Relaxed structures from a DFT study of interstitial O in amorphous InGaZnO4 (cooled at 3 K/ps)

They can include metastable forms and reference structures, such as a clean host or a free molecule. Learned potentials proposed many of the starting structures, and made any amorphous part.

A periodic cell (Ga24In24O97Zn24, charge -2), relaxed in r2SCAN:
169
Lattice="12.854 0 0 0 12.854 0 0 0 12.854" pbc="T T T"
O 0.248 7.895 0.122
In 6.046 11.696 0.468
O 12.466 2.289 0.585
O 5.174 2.722 0.599
O 1.852 12.642 0.768
Ga 11.941 4.048 0.863
O 10.59 9.897 0.911
In 11.808 11.562 0.91
Zn 1.58 5.977 0.996
O 7.784 10.571 1.009
O 9.943 12.647 1.005
O 2.447 2.606 1.067
O 10.318 7.114 1.129
Ga 1.746 8.83 1.054
In 3.68 0.934 1.155
O 7.399 7.013 1.178
Ga 11.694 8.457 1.216
O 7.924 2.593 1.285
In 5.481 6.153 1.269
Zn 9.768 1.725 1.455
O 0.367 10.095 1.502
Zn 8.581 4.476 1.553
O 2.973 10.091 1.658
O 10.41 3.641 1.804
O 3.472 5.307 1.761
O 0.196 5.024 1.903
O 5.548 0.342 1.995
In 0.894 1.735 2.131
O 4.934 7.995 2.082
In 6.973 8.847 2.132
O 1.73 7.41 2.331
Zn 9.053 11.062 2.441
In 6.099 2.597 2.509
O 12.663 12.692 2.508
O 6.148 4.762 2.672
O 5.779 10.508 2.735
In 1.653 11.452 2.719
O 2.507 0.602 3.029
Ga 4.145 9.779 3.026
Zn 3.479 7.029 3.115
O 11.803 8.227 3.157
O 8.749 9.005 3.241
O 8.715 5.357 3.298
In 10.009 6.998 3.326
O 10.3 1.34 3.379
Zn 3.422 4.352 3.585
O 4.319 2.679 3.662
In 0.389 6.233 3.719
Zn 6.116 12.217 3.656
O 12.806 2.48 3.841
O 8.038 12.203 3.809
Ga 11.49 0.02 3.899
In 10.997 3.56 3.884
O 10.604 11.159 3.864
Ga 7.046 5.625 4.029
O 3.253 11.102 4.134
O 11.387 5.547 4.212
O 7.038 2.305 4.309
O 3.586 8.594 4.339
Ga 11.699 9.672 4.321
Ga 3.663 1.116 4.35
O 6.679 7.438 4.42
O 0.555 10.431 4.418
In 8.702 1.308 4.714
O 1.717 4.619 4.684
O 3.977 5.947 4.722
O 4.947 0.003 5.079
Zn 8.218 8.451 5.061
Zn 1.9 9.117 5.185
O 1.224 7.307 5.315
Zn 8.97 11.329 5.284
Zn 1.091 2.829 5.37
O 9.91 7.609 5.368
O 12.199 0.163 5.582
O 10.013 2.912 5.608
O 2.488 1.503 5.72
O 6.771 4.886 5.676
In 4.95 7.776 5.67
Zn 6.321 2.981 5.917
Ga 2.438 5.981 5.921
Ga 3.954 11.36 5.857
O 11.578 9.859 6.221
O 9.255 0.096 6.262
O 5.165 9.961 6.27
In 0.252 11.365 6.419
Zn 11.25 1.529 6.54
O 8.508 9.837 6.455
O 2.229 10.534 6.62
Zn 10.454 6.548 6.792
O 4.932 2.596 7.129
O 3.544 7.104 7.134
Ga 3.516 1.496 7.236
O 0.105 2.582 7.152
Ga 6.975 5.76 7.246
O 6.345 7.572 7.347
Ga 10.173 9.613 7.413
O 7.64 2.626 7.534
O 11.301 5.027 7.549
O 1.523 5.348 7.47
O 3.82 12.496 7.513
In 9.533 3.764 7.645
In 6.701 9.858 7.632
O 8.71 5.731 7.764
Zn 8.403 0.75 7.867
Ga 0.068 4.31 7.894
O 10.266 1.868 8.106
O 6.883 11.957 8.124
O 10.199 7.997 8.291
O 5.841 5.001 8.487
O 10.189 11.066 8.52
O 0.539 11.975 8.482
O 2.554 2.245 8.576
Zn 1.835 6.948 8.577
In 2.372 10.747 8.742
In 4.843 6.835 8.841
Ga 5.22 12.279 8.798
In 6.039 2.907 8.901
In 0.728 1.376 8.974
O 1.929 8.758 9.164
Zn 8.699 7.073 9.318
Zn 2.704 3.994 9.495
O 7.468 9.656 9.532
O 4.328 10.833 9.542
O 5.151 1.056 9.624
Zn 8.489 11.412 9.566
O 0.598 3.877 9.682
O 3.174 5.884 9.722
O 8.641 0.571 9.826
O 9.777 3.685 9.894
Zn 11.319 7.777 9.917
O 11.831 0.971 10.04
Ga 10.044 1.819 9.964
In 11.611 11.487 10.006
O 0.204 6.78 10.087
O 6.966 6.898 10.16
O 4.782 8.233 10.433
O 12.023 9.5 10.458
O 1.996 0.598 10.619
O 6.838 3.41 10.748
Ga 3.738 1.242 10.824
O 9.968 6.667 10.81
O 3.688 3.071 10.945
Ga 6.633 8.693 10.916
Ga 0.382 5.19 10.992
In 0.962 8.657 11.039
Zn 6.638 5.265 11.09
O 2.191 10.619 11.104
Ga 10.002 4.868 11.222
Ga 3.952 9.782 11.206
O 9.71 11.369 11.243
Zn 3.488 6.713 11.478
O 10.011 1.668 11.922
O 8.214 8.487 11.92
O 12.571 12.139 11.902
Ga 1.634 12.18 11.909
Zn 12.023 1.279 11.95
O 11.719 4.69 11.99
Ga 9.141 0.032 12.114
O 1.885 5.296 12.092
O 5.577 10.037 12.078
O 4.355 0.115 12.198
O 4.983 5.589 12.188
O 7.335 0.189 12.328
In 6.841 2.167 12.338
O 2.781 8.371 12.253
O 8.61 5.128 12.485
Zn 9.13 10.015 12.514
In 3.544 3.969 12.825
Ga 8.858 7.006 12.81

A periodic cell (Ga24In24O97Zn24, charge -2), relaxed in HSE06:
169
Lattice="12.854 0 0 0 12.854 0 0 0 12.854" pbc="T T T"
O 0.233 7.948 0.123
In 6.051 11.765 0.283
O 12.505 2.288 0.577
O 5.202 2.697 0.626
O 1.878 12.606 0.757
Ga 11.961 4.032 0.862
O 10.574 9.929 0.935
In 11.806 11.572 0.911
O 2.47 2.555 1.044
Zn 1.624 5.93 1.021
O 7.673 10.591 1.042
O 9.953 12.667 0.954
In 3.688 0.887 1.147
O 10.304 7.146 1.134
Ga 1.749 8.832 1.066
O 7.377 7.026 1.17
Ga 11.676 8.477 1.218
O 7.933 2.61 1.319
In 5.484 6.142 1.261
Zn 9.776 1.709 1.475
O 0.381 10.119 1.5
Zn 8.644 4.487 1.567
O 2.99 10.07 1.714
O 10.445 3.618 1.822
O 3.485 5.271 1.753
O 5.51 0.176 1.93
O 0.21 5.008 1.902
In 0.911 1.725 2.127
O 4.921 7.962 2.065
In 6.935 8.83 2.165
O 1.73 7.393 2.318
In 6.105 2.649 2.529
Zn 9.017 11.02 2.462
O 12.665 12.693 2.502
O 6.126 4.784 2.704
In 1.65 11.444 2.72
O 2.505 0.585 3.021
Zn 3.483 7.041 3.115
Ga 4.137 9.795 3.108
O 11.795 8.243 3.15
O 8.748 8.99 3.215
O 5.852 10.308 3.16
O 8.702 5.385 3.299
In 10.014 7.005 3.322
O 10.319 1.328 3.388
O 4.316 2.654 3.628
Zn 3.444 4.353 3.601
Zn 6.136 12.171 3.628
In 0.393 6.222 3.707
O 12.831 2.482 3.829
O 8.062 12.227 3.8
Ga 11.496 0.001 3.897
In 11.034 3.553 3.887
O 10.602 11.156 3.87
Ga 7.045 5.635 4.053
O 11.391 5.544 4.168
O 3.211 11.105 4.175
Ga 3.668 1.096 4.335
O 7.037 2.291 4.31
Ga 11.695 9.675 4.322
O 3.554 8.58 4.369
O 0.54 10.439 4.421
O 6.675 7.429 4.455
In 8.714 1.314 4.693
O 1.718 4.627 4.676
O 3.965 5.952 4.723
Zn 8.222 8.466 5.04
O 4.952 12.844 5.048
Zn 1.875 9.118 5.202
O 1.195 7.301 5.299
Zn 8.967 11.353 5.29
Zn 1.108 2.835 5.366
O 9.905 7.605 5.354
O 12.191 0.155 5.582
O 10.016 2.922 5.588
O 2.52 1.532 5.707
O 6.766 4.894 5.702
In 4.942 7.79 5.669
Zn 6.346 2.985 5.928
Ga 2.419 5.994 5.91
Ga 3.962 11.367 5.865
O 11.572 9.865 6.22
O 9.239 0.123 6.256
O 5.121 9.951 6.343
In 0.24 11.365 6.416
Zn 11.258 1.553 6.523
O 8.505 9.846 6.451
O 2.195 10.538 6.638
Zn 10.449 6.559 6.795
O 4.938 2.62 7.136
O 3.524 7.109 7.115
Ga 3.529 1.513 7.228
O 0.117 2.578 7.156
Ga 6.956 5.764 7.276
O 6.311 7.56 7.356
Ga 10.172 9.614 7.409
O 11.3 5.016 7.52
O 1.496 5.36 7.451
O 3.83 12.515 7.478
O 7.646 2.639 7.553
In 9.537 3.779 7.643
In 6.703 9.864 7.626
O 8.699 5.728 7.763
Zn 8.426 0.769 7.874
Ga 0.063 4.304 7.894
O 10.277 1.9 8.094
O 6.875 11.95 8.141
O 10.21 8.001 8.282
O 10.197 11.058 8.522
O 0.538 11.97 8.476
O 2.55 2.229 8.575
O 5.843 5.019 8.558
Zn 1.795 6.929 8.594
In 2.341 10.714 8.735
In 4.786 6.861 8.806
Ga 5.199 12.271 8.773
In 6.041 2.893 8.898
In 0.742 1.335 8.952
O 1.942 8.74 9.19
Zn 8.719 7.054 9.323
Zn 2.686 3.981 9.518
O 7.462 9.654 9.514
O 4.286 10.842 9.517
O 5.129 1.054 9.588
Zn 8.495 11.401 9.556
O 0.601 3.904 9.681
O 3.164 5.88 9.714
O 8.704 0.566 9.82
Ga 10.081 1.846 9.947
O 9.795 3.707 9.894
Zn 11.322 7.793 9.921
O 11.851 0.968 10.02
In 11.597 11.487 10.013
O 0.207 6.791 10.109
O 6.991 6.917 10.167
O 4.784 8.219 10.416
O 12.045 9.516 10.431
O 1.99 0.6 10.624
O 6.823 3.412 10.741
Ga 3.731 1.243 10.8
O 9.983 6.67 10.805
Ga 6.643 8.69 10.898
O 3.691 3.065 10.954
Ga 0.389 5.199 11.002
Zn 6.497 5.269 10.952
In 0.958 8.668 11.053
O 2.183 10.616 11.098
Ga 10.02 4.879 11.235
Ga 3.938 9.763 11.165
O 9.69 11.358 11.249
Zn 3.465 6.7 11.48
Zn 12.04 1.284 11.939
O 10.046 1.698 11.893
O 8.209 8.505 11.934
O 12.564 12.141 11.903
Ga 1.626 12.173 11.9
O 11.737 4.689 11.997
O 5.569 10.058 12.01
Ga 9.171 0.07 12.054
O 1.897 5.286 12.095
O 4.365 0.126 12.164
O 4.96 5.572 12.193
O 7.37 0.27 12.278
O 2.775 8.376 12.251
In 6.887 2.243 12.367
O 8.685 5.132 12.531
Zn 9.08 10.049 12.569
In 3.557 3.936 12.837
Ga 8.841 7.013 12.819
